Relaxed crystal structures

Pt7Cu (Fm-3m), relaxed in PBE:
{"group": "Fm-3m", "cell": {"a": 7.868}, "sites": [["Pt", "4a", 0, 0, 0], ["Pt", "24d", 0, 0.25, 0.25], ["Cu", "4b", 0.5, 0.5, 0.5]]}

Ir4Cu2B3 (Amm2), relaxed in PBE:
{"group": "Amm2", "cell": {"a": 2.813, "b": 2.843, "c": 25.882}, "sites": [["Ir", "2a", 0, 0, 0.047], ["Ir", "2a", 0, 0, 0.648], ["Ir", "2b", 0.5, 0, 0.9469], ["Ir", "2b", 0.5, 0, 0.3481], ["Cu", "2b", 0.5, 0, 0.2198], ["Cu", "2a", 0, 0, 0.7771], ["B", "2b", 0.5, 0, 0.1147], ["B", "2a", 0, 0, 0.8836], ["B", "2b", 0.5, 0, 0.5079]]}

Ta2Os5CuB2 (P4/mbm), relaxed in PBE:
{"group": "P4/mbm", "cell": {"a": 9.318, "c": 3.007}, "sites": [["Ta", "4g", 0.3226, 0.8226, 0], ["Cu", "2a", 0, 0, 0], ["Os", "8j", 0.2132, 0.0715, 0.5], ["Os", "2c", 0, 0.5, 0.5], ["B", "4g", 0.1257, 0.6257, 0]]}

PtCu (R-3m), relaxed in PBE:
{"group": "R-3m", "cell": {"a": 2.739, "c": 12.939}, "sites": [["Cu", "3a", 0, 0, 0], ["Pt", "3b", 0, 0, 0.5]]}

Ir9Cu (R-3m), relaxed in PBE:
{"group": "R-3m", "cell": {"a": 2.732, "c": 66.4}, "sites": [["Cu", "3a", 0, 0, 0], ["Ir", "6c", 0, 0, 0.0993], ["Ir", "6c", 0, 0, 0.2004], ["Ir", "6c", 0, 0, 0.301], ["Ir", "6c", 0, 0, 0.399], ["Ir", "3b", 0, 0, 0.5]]}

Os9Cu (P-6m2), relaxed in PBE:
{"group": "P-6m2", "cell": {"a": 2.746, "c": 21.661}, "sites": [["Cu", "1a", 0, 0, 0], ["Os", "2h", "1/3", "2/3", 0.1004], ["Os", "2g", 0, 0, 0.1979], ["Os", "2h", "1/3", "2/3", 0.2982], ["Os", "2g", 0, 0, 0.4001], ["Os", "1d", "1/3", "2/3", 0.5]]}

Os9Cu (P-3m1), relaxed in PBE:
{"group": "P-3m1", "cell": {"a": 2.748, "c": 43.237}, "sites": [["Cu", "2d", "1/3", "2/3", 0.0234], ["Os", "2d", "1/3", "2/3", 0.9265], ["Os", "2d", "1/3", "2/3", 0.1224], ["Os", "2d", "1/3", "2/3", 0.8273], ["Os", "2d", "1/3", "2/3", 0.2234], ["Os", "2d", "1/3", "2/3", 0.7264], ["Os", "2d", "1/3", "2/3", 0.3238], ["Os", "2d", "1/3", "2/3", 0.6258], ["Os", "2d", "1/3", "2/3", 0.4245], ["Os", "2d", "1/3", "2/3", 0.5252]]}

Os8IrCu (R3m), relaxed in PBE:
{"group": "R3m", "cell": {"a": 2.747, "c": 64.984}, "sites": [["Cu", "3a", 0, 0, 0], ["Ir", "3a", 0, 0, 0.3667], ["Os", "3a", 0, 0, 0.7336], ["Os", "3a", 0, 0, 0.4332], ["Os", "3a", 0, 0, 0.8002], ["Os", "3a", 0, 0, 0.5004], ["Os", "3a", 0, 0, 0.867], ["Os", "3a", 0, 0, 0.5674], ["Os", "3a", 0, 0, 0.9342], ["Os", "3a", 0, 0, 0.6335]]}

Os3Ir (P63/mmc), relaxed in PBE:
{"group": "P6_3/mmc", "cell": {"a": 5.506, "c": 4.359}, "sites": [["Ir", "2c", "1/3", "2/3", 0.25], ["Os", "6h", 0.8337, 0.6674, 0.25]]}

Os7Ir2Cu (P-6m2), relaxed in PBE:
{"group": "P-6m2", "cell": {"a": 2.745, "c": 21.717}, "sites": [["Cu", "1a", 0, 0, 0], ["Ir", "2h", "1/3", "2/3", 0.0999], ["Os", "2i", "2/3", "1/3", 0.2004], ["Os", "2h", "1/3", "2/3", 0.2991], ["Os", "2i", "2/3", "1/3", 0.3998], ["Os", "1d", "1/3", "2/3", 0.5]]}
